Relaxed structures from a DFT study of an O vacancy holding one H in amorphous Ga-Zn oxide (Ga:Zn = 2:1)

They can include metastable forms and reference structures, such as a clean host or a free molecule. Learned potentials proposed many of the starting structures, and made any amorphous part.

A periodic cell (Ga48HO95Zn24, charge +1), relaxed in HSE06:
168
Lattice="12.7882 0 0 0 12.7882 0 0 0 12.7882" pbc="T T T"
O 12.504 1.573 0.147
O 8.913 6.352 0.125
O 8.51 10.547 0.113
Ga 5.631 3.455 0.194
Ga 2.345 7.694 0.178
O 5.945 5.336 0.319
O 1.058 6.398 0.54
Zn 5.152 9.111 0.507
O 7.027 2.346 0.616
Zn 7.133 6.971 0.561
O 11.173 11.934 0.633
O 3.7 0.7 0.794
Ga 0.049 12.735 0.945
Ga 11.915 3.156 1.124
Zn 2.032 4.724 1.237
O 4.011 7.626 1.207
O 10.914 9.053 1.227
O 1.534 9.037 1.258
Ga 4.305 11.82 1.329
O 7.999 0.063 1.393
O 5.79 10.732 1.516
Zn 9.972 0.307 1.617
Zn 12.572 8.153 1.587
Ga 7.567 11.053 1.603
Ga 9.592 5.829 1.716
O 10.498 2.106 1.948
O 4.89 3.339 1.912
O 0.77 3.5 1.948
O 10.853 4.554 1.905
Ga 7.009 1.389 2.221
Ga 3.973 1.786 2.28
O 7.421 7.837 2.295
O 8.245 4.717 2.397
Zn 9.294 8.788 2.4
Zn 6.357 4.559 2.535
O 5.404 0.618 2.709
Ga 9.483 3.363 2.822
O 3.25 11.394 2.776
O 0.424 12.655 2.758
O 2.628 5.65 2.919
Ga 4.018 6.851 2.87
Zn 2.502 9.487 2.853
O 9.961 7.071 3.022
O 8.386 10.36 3.09
O 0.127 7.33 3.431
O 7.915 2.336 3.489
O 5.49 5.978 3.457
O 10.254 12.415 3.462
O 2.751 1.937 3.615
Zn 0.901 2.926 3.756
Ga 1.85 12.019 3.797
Ga 6.901 7.16 3.884
O 3.643 8.349 3.887
Ga 1.225 5.979 4.014
Ga 11.879 0.042 4.085
O 1.266 10.285 4.085
Ga 11.264 7.367 4.249
Ga 8.915 11.555 4.387
Zn 5.558 12.455 4.383
O 12.309 1.769 4.51
O 7.488 12.733 4.57
O 9.832 3.614 4.696
O 10.999 9.135 4.714
O 0.357 4.607 4.81
O 7.766 6.038 5.076
Ga 12.635 9.955 5.12
Ga 8.183 1.541 5.163
Ga 4.632 9.072 5.247
O 6.091 7.981 5.345
O 5.194 10.822 5.272
O 1.975 0.106 5.441
Ga 3.115 1.584 5.425
Ga 9.316 5.227 5.446
O 12.292 11.749 5.545
O 4.877 1.102 5.637
Ga 11.016 2.417 5.579
O 10.935 6.133 5.562
O 2.259 6.25 5.743
O 9.795 1.09 5.94
Zn 3.635 4.724 6.051
O 9.311 11.149 6.102
O 2.665 3.147 6.25
H 1.658 5.737 6.349
Ga 12.267 5.075 6.484
O 0.24 8.769 6.461
Zn 10.122 9.444 6.466
O 7.402 2.425 6.638
Zn 6.511 6.395 6.57
O 3.559 9.059 6.793
O 11.639 3.389 6.948
Zn 1.985 7.857 6.916
Ga 5.58 11.181 7.029
Ga 0.772 12.687 6.979
Ga 5.926 1.378 7.13
O 5.055 5.216 7.135
Ga 10.328 12.349 7.231
O 8.982 5.034 7.28
O 9.246 8.015 7.43
O 11.925 0.704 7.459
O 6.654 12.526 7.574
O 6.228 9.656 7.762
O 3.959 11.667 7.808
O 11.05 10.627 7.913
O 1.136 11.104 7.885
O 1.996 1.017 8.023
Ga 8.403 3.415 7.957
Zn 1.992 2.961 8.137
Ga 12.703 9.622 8.104
Ga 2.784 10.251 8.118
O 11.599 5.909 8.177
Ga 7.73 8.714 8.226
Ga 9.885 6.439 8.265
Zn 4.933 8.314 8.346
O 6.695 7.178 8.41
O 4.828 1.741 8.541
Ga 11.724 2.275 8.551
O 3.51 7.024 8.71
O 1.563 8.75 8.688
Ga 3.552 0.408 8.781
O 9.814 2.563 8.802
Ga 0.536 5.313 8.762
Ga 4.353 5.395 8.845
O 9.37 12.529 8.835
O 7.187 3.805 9.214
O 0.315 3.442 9.252
O 3.14 4.087 9.313
O 11.578 8.687 9.301
Zn 7.448 11.928 9.307
O 8.409 9.943 9.447
Ga 10.297 10.02 9.637
Zn 7.216 5.687 9.723
O 3.807 9.63 9.685
Ga 9.222 1.223 9.917
O 9.062 6.34 9.924
Zn 6.076 2.399 9.952
Ga 2.657 8.042 10.074
O 11.945 1.336 10.188
O 7.37 0.981 10.318
O 0.929 6.216 10.328
O 5.38 5.541 10.366
O 3.669 12.502 10.478
Zn 12.641 8.033 10.665
Ga 4.566 10.919 10.837
O 6.396 10.944 10.787
Ga 3.247 3.482 11.05
O 11.02 10.914 11.059
O 1.998 2.193 11.239
Ga 0.169 2.451 11.219
Zn 11.238 0.009 11.444
O 1.472 8.738 11.45
O 9.488 8.846 11.396
Ga 7.692 9.65 11.419
O 4.922 2.796 11.451
Ga 9.777 7.049 11.477
O 3.572 7.396 11.57
O 9.642 1.075 11.679
Zn 2.632 0.519 11.949
Ga 0.086 5.673 11.911
O 11.546 6.928 11.863
Ga 4.599 5.96 11.979
O 12.351 3.968 12.142
O 6.532 8.383 12.139
Zn 7.841 1.012 12.266
O 3.241 4.705 12.444
Zn 1.8 10.331 12.5
O 3.863 10.595 12.582
O 1.247 12.081 12.554
Ga 10.399 10.231 12.694

A periodic cell (Ga48HO95Zn24, charge +1), relaxed in r2SCAN:
168
Lattice="12.7882 0 0 0 12.7882 0 0 0 12.7882" pbc="T T T"
O 12.457 1.583 0.123
O 8.897 6.233 0.117
O 8.462 10.65 0.084
Ga 5.678 3.471 0.197
Ga 2.314 7.705 0.173
O 5.954 5.334 0.353
O 0.972 6.455 0.522
O 7.065 2.323 0.578
Zn 7.149 6.946 0.599
Zn 5.136 9.101 0.56
O 11.162 11.913 0.647
O 3.637 0.702 0.817
Ga 0.035 12.757 0.961
Ga 11.898 3.175 1.109
O 4.076 7.453 1.053
Zn 1.948 4.737 1.194
O 1.571 9.038 1.276
O 10.941 9.044 1.263
O 7.958 0.06 1.426
Ga 4.298 11.845 1.384
Zn 9.931 0.31 1.572
Zn 12.588 8.083 1.596
O 5.758 10.707 1.552
Ga 7.536 11.048 1.619
Ga 9.591 5.806 1.733
O 10.47 2.099 1.923
O 4.965 3.282 1.937
O 0.772 3.447 1.914
O 10.874 4.548 1.946
Ga 6.961 1.409 2.215
Ga 3.943 1.794 2.299
O 7.457 7.817 2.321
O 8.248 4.703 2.431
Zn 9.343 8.78 2.493
Zn 6.37 4.534 2.584
O 5.366 0.576 2.704
Ga 9.474 3.341 2.847
O 2.606 5.677 2.793
Ga 4.036 6.818 2.821
O 3.227 11.431 2.83
O 0.409 12.659 2.768
Zn 2.491 9.526 2.885
O 9.971 7.033 3.043
O 8.368 10.341 3.087
O 0.153 7.337 3.444
O 10.196 12.439 3.436
O 7.882 2.331 3.499
O 5.505 5.974 3.454
O 2.738 1.964 3.654
Zn 0.901 2.958 3.747
O 3.826 8.443 3.685
Ga 6.917 7.136 3.916
Ga 1.822 12.041 3.851
Ga 11.823 0.097 4.046
Ga 1.326 6.018 4.054
O 1.261 10.286 4.157
Ga 11.294 7.323 4.26
Ga 8.87 11.556 4.372
Zn 5.515 12.418 4.394
O 12.275 1.814 4.473
O 10.904 9.124 4.604
O 7.446 12.73 4.597
O 9.795 3.59 4.732
O 0.425 4.609 4.798
Ga 12.508 10.002 5.046
O 7.752 6.01 5.144
Ga 8.171 1.536 5.173
Ga 4.623 9.012 5.249
O 5.204 10.772 5.287
O 6.109 7.961 5.386
O 1.948 0.133 5.49
Ga 3.11 1.623 5.467
Ga 9.322 5.22 5.503
O 2.441 6.467 5.487
O 12.19 11.782 5.505
Ga 11.017 2.435 5.602
O 10.971 6.097 5.586
O 4.857 1.059 5.661
O 9.807 1.069 5.945
O 9.258 11.117 6.082
Zn 3.286 4.904 6.159
O 2.658 3.136 6.369
O 0.056 8.752 6.368
Zn 10.075 9.394 6.396
Ga 12.39 5.065 6.473
Zn 1.779 7.925 6.487
Zn 6.404 6.393 6.602
O 7.397 2.391 6.67
O 3.477 8.953 6.729
O 11.657 3.397 6.975
Ga 5.584 11.126 7.043
Ga 0.815 12.647 7.047
Ga 5.925 1.327 7.145
O 4.948 5.204 7.132
Ga 10.403 12.321 7.098
O 9.014 4.99 7.341
O 9.24 7.972 7.398
O 11.964 0.689 7.46
O 6.676 12.471 7.594
O 11.115 10.625 7.733
O 6.224 9.626 7.847
O 3.95 11.585 7.82
H 3.37 7.11 7.876
O 1.147 10.996 7.865
Ga 8.376 3.384 8.005
O 1.986 0.954 8.126
Ga 12.688 9.516 8.081
Ga 2.803 10.107 8.1
Zn 2.012 2.904 8.222
O 11.647 5.944 8.204
Ga 7.761 8.685 8.232
Ga 9.922 6.426 8.288
O 6.682 7.17 8.508
O 1.543 8.565 8.537
O 4.841 1.667 8.577
Ga 11.727 2.25 8.552
Ga 0.569 5.278 8.718
Ga 3.566 0.325 8.808
O 9.778 2.434 8.785
O 3.609 6.938 8.799
Ga 4.503 5.205 8.902
Zn 5.091 8.367 8.876
O 9.546 12.302 8.887
O 7.106 3.799 9.227
O 0.307 3.413 9.297
O 11.468 8.798 9.305
Zn 7.372 11.828 9.332
O 3.192 4.02 9.37
Ga 10.279 10.36 9.446
O 8.425 9.92 9.484
O 3.762 9.57 9.712
Zn 7.225 5.673 9.819
Ga 9.284 1.061 9.914
O 9.057 6.316 9.934
Zn 6.087 2.309 9.988
Ga 2.211 7.751 10.077
O 11.917 1.316 10.207
O 7.407 0.884 10.276
O 1.078 6.159 10.281
O 5.382 5.606 10.465
O 3.661 12.472 10.527
O 6.339 10.855 10.795
Ga 4.499 10.858 10.87
Zn 12.211 8.707 11.019
Ga 3.258 3.473 11.127
O 11.119 10.78 11.086
Ga 0.153 2.495 11.201
O 1.982 2.199 11.279
O 1.285 8.796 11.44
O 4.941 2.77 11.478
Ga 9.736 7.019 11.497
O 3.399 7.377 11.474
Ga 7.668 9.609 11.461
Zn 11.337 12.733 11.488
O 9.392 8.793 11.594
O 9.643 0.88 11.687
Ga 0.067 5.779 11.814
O 11.533 7.026 11.775
Zn 2.599 0.516 11.96
O 12.36 4.044 12.118
Ga 4.55 6.06 12.105
O 6.48 8.338 12.168
Zn 7.841 0.936 12.266
O 3.237 4.718 12.491
Zn 1.803 10.34 12.518
O 1.186 12.081 12.522
O 3.828 10.569 12.635
Ga 10.324 10.209 12.745

A periodic cell (Ga48HO95Zn24, charge +1), relaxed in HSE06:
168
Lattice="12.7882 0 0 0 12.7882 0 0 0 12.7882" pbc="T T T"
O 12.454 1.578 0.115
O 8.89 6.241 0.122
O 8.464 10.643 0.091
Ga 5.679 3.48 0.206
Ga 2.311 7.696 0.175
O 5.938 5.338 0.334
O 0.973 6.448 0.507
Zn 5.136 9.106 0.55
O 7.059 2.329 0.586
Zn 7.136 6.941 0.604
O 11.163 11.923 0.651
O 3.657 0.7 0.822
Ga 0.035 12.759 0.963
Ga 11.892 3.169 1.098
O 4.064 7.471 1.059
Zn 1.938 4.744 1.198
O 10.945 9.06 1.248
O 1.576 9.032 1.275
O 7.96 0.063 1.422
Ga 4.296 11.841 1.385
O 5.762 10.717 1.546
Zn 9.933 0.306 1.595
Zn 12.591 8.112 1.617
Ga 7.537 11.055 1.618
Ga 9.579 5.8 1.732
O 10.47 2.099 1.925
O 4.975 3.273 1.944
O 0.759 3.447 1.903
O 10.853 4.537 1.923
Ga 6.963 1.405 2.213
Ga 3.956 1.786 2.305
O 7.463 7.807 2.331
O 8.245 4.695 2.435
Zn 9.339 8.777 2.473
Zn 6.37 4.505 2.634
O 5.376 0.577 2.713
Ga 9.477 3.34 2.842
O 2.601 5.691 2.793
Ga 4.034 6.823 2.816
O 3.221 11.435 2.825
O 0.408 12.663 2.769
Zn 2.499 9.527 2.886
O 9.988 7.036 3.019
O 8.377 10.349 3.079
O 5.504 5.978 3.442
O 0.145 7.334 3.448
O 7.88 2.326 3.5
O 10.206 12.436 3.451
O 2.748 1.973 3.649
Zn 0.89 2.958 3.735
O 3.822 8.437 3.697
Ga 1.814 12.033 3.849
Ga 6.913 7.131 3.918
Ga 11.832 0.094 4.054
Ga 1.324 6.025 4.054
O 1.247 10.283 4.135
Ga 11.286 7.316 4.256
Ga 8.879 11.552 4.373
Zn 5.528 12.415 4.408
O 12.269 1.812 4.473
O 10.917 9.112 4.622
O 7.458 12.725 4.599
O 9.792 3.587 4.727
O 0.427 4.612 4.788
O 7.754 6.008 5.141
Ga 12.513 9.998 5.05
Ga 8.173 1.532 5.171
Ga 4.62 9.005 5.256
O 5.204 10.762 5.298
O 6.102 7.954 5.382
O 1.948 0.133 5.48
Ga 3.109 1.621 5.458
Ga 9.32 5.213 5.502
O 2.422 6.466 5.49
O 12.212 11.777 5.5
Ga 11.012 2.434 5.597
O 10.968 6.084 5.573
O 4.851 1.055 5.663
O 9.805 1.073 5.945
O 9.277 11.12 6.078
Zn 3.275 4.903 6.158
O 2.664 3.129 6.362
O 0.066 8.775 6.385
Zn 10.088 9.396 6.41
Ga 12.393 5.056 6.462
Zn 1.772 7.916 6.509
Zn 6.4 6.395 6.604
O 7.394 2.376 6.668
O 3.475 8.948 6.736
O 11.658 3.391 6.964
Ga 0.817 12.646 7.043
Ga 5.922 1.314 7.142
O 4.936 5.212 7.133
Ga 5.579 11.109 7.053
Ga 10.396 12.327 7.11
O 9.006 4.982 7.335
O 9.244 7.972 7.412
O 11.964 0.686 7.456
O 6.664 12.46 7.592
O 11.114 10.639 7.745
O 3.952 11.576 7.827
H 3.399 7.161 7.88
O 6.233 9.619 7.854
O 1.159 11.004 7.873
Ga 8.373 3.375 7.996
O 1.992 0.948 8.117
Ga 12.699 9.544 8.089
Ga 2.808 10.1 8.109
Zn 2.013 2.9 8.214
O 11.63 5.938 8.198
Ga 7.768 8.683 8.243
Ga 9.909 6.412 8.289
Ga 11.727 2.25 8.545
O 6.69 7.172 8.513
O 4.845 1.65 8.575
O 1.55 8.578 8.552
Ga 0.548 5.282 8.715
Ga 3.564 0.317 8.805
O 9.777 2.434 8.773
O 3.609 6.952 8.798
Ga 4.481 5.214 8.894
Zn 5.107 8.368 8.909
O 9.535 12.315 8.884
O 7.115 3.786 9.223
O 0.306 3.415 9.284
O 11.492 8.833 9.314
Zn 7.38 11.832 9.33
O 3.191 4.017 9.372
O 8.435 9.919 9.486
Ga 10.284 10.366 9.455
O 3.775 9.579 9.719
Zn 7.223 5.657 9.808
Ga 9.275 1.073 9.905
O 9.055 6.311 9.937
Zn 6.08 2.307 9.987
Ga 2.206 7.745 10.082
O 11.921 1.325 10.198
O 7.407 0.888 10.277
O 1.061 6.165 10.274
O 5.371 5.603 10.445
O 3.663 12.474 10.524
O 6.345 10.852 10.792
Ga 4.508 10.869 10.869
Zn 12.22 8.663 11.017
Ga 3.259 3.465 11.125
O 11.092 10.811 11.09
Ga 0.155 2.493 11.193
O 1.982 2.198 11.28
O 1.289 8.789 11.446
O 4.945 2.784 11.484
Ga 9.723 7.019 11.5
O 3.392 7.365 11.477
Ga 7.674 9.613 11.467
Zn 11.322 12.759 11.495
O 9.394 8.794 11.591
O 9.643 0.923 11.672
Ga 0.062 5.77 11.813
O 11.52 7.001 11.762
Zn 2.604 0.516 11.966
O 12.363 4.036 12.11
Ga 4.538 6.039 12.082
O 6.488 8.347 12.171
Zn 7.85 0.962 12.264
O 3.23 4.71 12.484
Zn 1.811 10.338 12.52
O 1.2 12.08 12.548
O 3.836 10.577 12.631
Ga 10.325 10.224 12.738

A periodic cell (Ga48HO95Zn24, charge +1), relaxed in r2SCAN:
168
Lattice="12.7882 0 0 0 12.7882 0 0 0 12.7882" pbc="T T T"
O 12.417 1.509 0.141
O 8.869 6.335 0.104
O 8.492 10.505 0.132
Ga 5.631 3.438 0.197
Ga 2.341 7.686 0.224
O 5.966 5.313 0.342
O 7.031 2.327 0.624
Zn 7.108 6.973 0.608
Zn 5.113 9.067 0.579
O 11.133 11.907 0.649
O 1.009 6.432 0.653
O 3.704 0.692 0.791
Ga 0.021 12.684 0.957
Ga 11.875 3.12 1.109
O 3.997 7.54 1.226
O 10.91 9.026 1.242
Zn 2.033 4.724 1.304
O 1.525 9.057 1.277
O 7.978 0.036 1.395
Ga 4.308 11.814 1.351
Zn 9.943 0.292 1.629
O 5.77 10.694 1.551
Ga 7.55 11.02 1.627
Ga 9.594 5.831 1.691
Zn 12.576 8.136 1.651
O 0.803 3.371 1.798
O 10.868 4.556 1.842
O 4.883 3.33 1.919
O 10.479 2.089 1.961
Ga 7 1.376 2.237
Ga 3.965 1.78 2.285
O 7.442 7.867 2.31
O 8.259 4.716 2.397
Zn 9.301 8.785 2.436
Zn 6.368 4.564 2.494
O 5.393 0.596 2.725
Ga 9.475 3.359 2.828
O 3.233 11.42 2.793
O 0.394 12.628 2.767
Zn 2.467 9.516 2.876
O 2.524 5.668 2.953
Ga 3.963 6.805 2.954
O 9.958 7.046 3.027
O 8.364 10.343 3.125
O 5.532 6.009 3.353
O 7.924 2.32 3.502
O 0.143 7.37 3.483
O 10.211 12.411 3.473
O 2.725 1.916 3.612
Zn 0.876 2.871 3.639
O 3.651 8.397 3.839
Ga 1.848 12.06 3.825
Ga 6.883 7.179 3.896
Ga 11.839 0.035 4.099
Ga 1.193 5.963 4.176
Ga 11.264 7.412 4.245
O 1.284 10.317 4.157
Ga 8.889 11.539 4.417
Zn 5.523 12.441 4.409
O 12.303 1.75 4.484
O 0.162 4.483 4.518
O 7.464 12.725 4.617
O 9.847 3.645 4.689
O 10.943 9.193 4.651
O 7.716 6.02 5.097
Ga 12.597 9.982 5.119
Ga 8.195 1.533 5.184
H 3.6 6.16 5.165
Ga 4.575 9.04 5.274
O 5.156 10.798 5.288
Ga 3.102 1.651 5.441
Ga 9.299 5.258 5.418
O 6.046 7.951 5.38
O 1.965 0.15 5.473
O 4.858 1.111 5.645
Ga 11.061 2.476 5.565
O 10.899 6.199 5.579
O 12.248 11.766 5.577
O 9.827 1.141 5.959
Zn 3.571 4.861 5.995
O 1.193 6.138 6.122
O 9.308 11.152 6.135
Ga 12.354 5.126 6.234
O 2.698 3.205 6.312
O 0.079 8.824 6.498
Zn 10.166 9.454 6.472
Zn 6.373 6.305 6.554
O 7.406 2.425 6.66
O 3.43 8.961 6.773
O 11.794 3.448 6.909
Zn 1.799 7.755 6.913
Ga 5.567 11.169 7.041
Ga 0.784 12.682 6.994
Ga 5.906 1.395 7.141
Ga 10.331 12.355 7.244
O 5.077 5.048 7.251
O 9.078 5.019 7.271
O 9.283 8.018 7.421
O 11.934 0.701 7.462
O 6.623 12.526 7.599
O 6.174 9.609 7.752
O 3.926 11.625 7.801
O 1.117 11.098 7.917
Ga 8.423 3.425 7.95
O 11.777 5.922 8.05
O 11.02 10.633 7.989
O 1.983 1.004 8.079
Ga 2.748 10.195 8.09
Zn 2.144 2.929 8.169
Ga 9.977 6.447 8.19
Ga 7.715 8.689 8.186
Ga 12.66 9.63 8.157
Zn 4.901 8.246 8.309
O 6.708 7.142 8.398
Ga 11.746 2.247 8.514
O 4.795 1.742 8.559
O 3.493 6.986 8.743
O 1.507 8.703 8.699
Ga 3.551 0.362 8.794
O 9.866 2.599 8.798
O 9.347 12.579 8.826
Ga 4.36 5.36 8.902
O 0.36 3.417 9.183
Ga 0.115 5.187 9.225
O 7.246 3.782 9.262
O 11.53 8.603 9.33
Zn 7.449 11.926 9.313
O 3.072 4.123 9.395
O 8.364 9.953 9.402
Zn 7.236 5.679 9.687
O 3.781 9.611 9.682
Ga 10.241 9.951 9.669
Ga 9.206 1.267 9.913
O 9.169 6.264 9.86
Zn 6.06 2.409 9.956
Ga 2.651 8.052 10.081
O 11.962 1.331 10.176
O 7.355 0.985 10.325
O 5.408 5.538 10.417
O 0.851 6.183 10.486
O 3.672 12.478 10.5
Zn 12.587 8.106 10.778
O 6.383 10.939 10.807
Ga 4.549 10.879 10.855
Ga 3.216 3.496 11.12
O 11.009 10.871 11.073
O 1.982 2.178 11.28
Ga 0.159 2.362 11.304
O 9.429 8.823 11.351
Ga 7.639 9.627 11.436
Zn 11.206 12.765 11.415
O 4.898 2.783 11.459
Ga 9.732 7.026 11.453
O 1.451 8.737 11.47
O 3.53 7.377 11.583
O 9.639 1.075 11.676
O 11.491 6.942 11.928
Zn 2.644 0.498 11.959
Ga 4.609 5.981 12.031
O 12.277 3.944 12.087
Ga 0.003 5.677 12.114
O 6.479 8.361 12.167
Zn 7.831 0.983 12.27
O 3.229 4.725 12.503
Zn 1.797 10.33 12.521
O 1.224 12.078 12.54
O 3.847 10.568 12.607
Ga 10.384 10.22 12.727

A periodic cell (Ga48HO95Zn24, charge +1), relaxed in HSE06:
168
Lattice="12.7882 0 0 0 12.7882 0 0 0 12.7882" pbc="T T T"
O 12.415 1.504 0.141
O 8.867 6.337 0.104
O 8.488 10.507 0.139
Ga 5.628 3.437 0.198
Ga 2.336 7.679 0.228
O 5.951 5.312 0.337
O 7.03 2.334 0.623
O 1.015 6.416 0.631
Zn 7.104 6.971 0.604
Zn 5.111 9.071 0.577
O 11.136 11.915 0.655
O 3.713 0.687 0.798
Ga 0.022 12.683 0.963
Ga 11.864 3.118 1.105
O 3.975 7.574 1.249
O 10.904 9.044 1.235
Zn 2.019 4.729 1.305
O 1.518 9.052 1.273
O 7.98 0.043 1.394
Ga 4.301 11.809 1.352
O 5.771 10.707 1.546
Ga 7.547 11.032 1.627
Zn 9.945 0.289 1.65
Ga 9.579 5.827 1.692
Zn 12.569 8.166 1.668
O 0.787 3.373 1.793
O 10.844 4.547 1.828
O 4.895 3.314 1.919
O 10.475 2.091 1.958
Ga 7 1.38 2.23
Ga 3.975 1.77 2.29
O 7.439 7.856 2.316
O 8.249 4.712 2.398
Zn 9.289 8.784 2.422
Zn 6.354 4.567 2.501
O 5.403 0.599 2.731
Ga 9.47 3.359 2.821
O 3.224 11.418 2.788
O 0.395 12.632 2.77
Zn 2.47 9.511 2.873
O 2.512 5.683 2.951
Ga 3.95 6.814 2.96
O 9.966 7.051 3.007
O 8.367 10.354 3.117
O 5.518 6.015 3.353
O 7.929 2.309 3.497
O 0.129 7.364 3.482
O 10.224 12.406 3.485
O 2.737 1.927 3.611
Zn 0.873 2.875 3.633
Ga 1.839 12.045 3.825
Ga 6.873 7.174 3.896
O 3.638 8.393 3.86
Ga 11.848 0.038 4.107
O 1.263 10.31 4.135
Ga 1.191 5.972 4.184
Ga 11.253 7.406 4.239
Ga 8.898 11.536 4.417
Zn 5.542 12.438 4.416
O 12.298 1.753 4.48
O 0.173 4.488 4.521
O 7.478 12.72 4.625
O 9.841 3.645 4.68
O 10.955 9.179 4.672
O 7.718 6.023 5.091
Ga 12.598 9.982 5.124
Ga 8.203 1.53 5.179
H 3.541 6.151 5.154
Ga 4.574 9.037 5.281
O 5.156 10.792 5.295
Ga 3.107 1.641 5.432
Ga 9.29 5.249 5.413
O 6.042 7.948 5.374
O 1.968 0.145 5.463
O 4.858 1.1 5.646
Ga 11.058 2.482 5.555
O 10.887 6.188 5.564
O 12.269 11.767 5.573
O 9.832 1.148 5.956
Zn 3.598 4.841 5.987
O 1.16 6.159 6.12
O 9.331 11.156 6.129
Ga 12.342 5.13 6.222
O 2.714 3.189 6.306
O 0.094 8.854 6.517
Zn 10.175 9.455 6.488
Zn 6.387 6.316 6.558
O 7.407 2.41 6.655
O 3.44 8.959 6.785
O 11.782 3.455 6.898
Zn 1.79 7.765 6.922
Ga 5.566 11.155 7.044
Ga 0.794 12.681 6.995
Ga 5.911 1.376 7.134
Ga 10.336 12.358 7.247
O 9.061 5.013 7.264
O 5.077 5.067 7.25
O 9.285 8.017 7.435
O 11.942 0.7 7.458
O 6.619 12.511 7.594
O 6.187 9.602 7.748
O 3.933 11.614 7.811
Ga 8.419 3.415 7.941
O 1.131 11.107 7.931
O 11.748 5.918 8.049
O 11.024 10.643 7.994
O 1.997 0.997 8.072
Ga 2.754 10.19 8.098
Zn 2.146 2.925 8.159
Ga 9.954 6.434 8.189
Ga 7.722 8.69 8.198
Ga 12.673 9.654 8.172
Zn 4.91 8.249 8.322
O 6.717 7.146 8.404
Ga 11.745 2.244 8.506
O 4.81 1.72 8.555
O 1.523 8.714 8.712
Ga 3.558 0.354 8.792
O 9.865 2.598 8.785
O 3.501 6.989 8.765
O 9.351 12.59 8.82
Ga 4.355 5.36 8.899
O 0.358 3.421 9.15
Ga 0.081 5.177 9.216
O 7.251 3.772 9.253
O 11.556 8.647 9.349
Zn 7.458 11.929 9.31
O 3.088 4.107 9.392
O 8.375 9.951 9.404
Zn 7.238 5.667 9.686
O 3.795 9.615 9.691
Ga 10.248 9.966 9.673
Ga 9.207 1.274 9.905
O 9.17 6.264 9.866
Zn 6.061 2.401 9.954
Ga 2.674 8.065 10.094
O 11.967 1.342 10.17
O 7.365 0.986 10.324
O 5.407 5.529 10.407
O 0.82 6.16 10.477
O 3.676 12.478 10.498
Zn 12.605 8.078 10.772
O 6.389 10.934 10.802
Ga 4.559 10.888 10.857
Ga 3.217 3.484 11.115
O 10.98 10.893 11.081
O 1.977 2.178 11.283
Ga 0.157 2.357 11.312
O 9.421 8.825 11.355
Ga 7.641 9.632 11.444
Zn 11.203 12.784 11.425
O 4.902 2.787 11.459
Ga 9.729 7.032 11.457
O 1.466 8.726 11.473
O 3.535 7.366 11.598
O 9.646 1.107 11.661
O 11.486 6.936 11.921
Zn 2.645 0.494 11.963
Ga 4.601 5.956 12.012
O 12.272 3.937 12.084
Ga 12.777 5.669 12.11
O 6.483 8.371 12.174
Zn 7.848 1.007 12.268
O 3.232 4.708 12.497
Zn 1.803 10.325 12.523
O 3.853 10.576 12.603
O 1.227 12.074 12.556
Ga 10.376 10.236 12.73
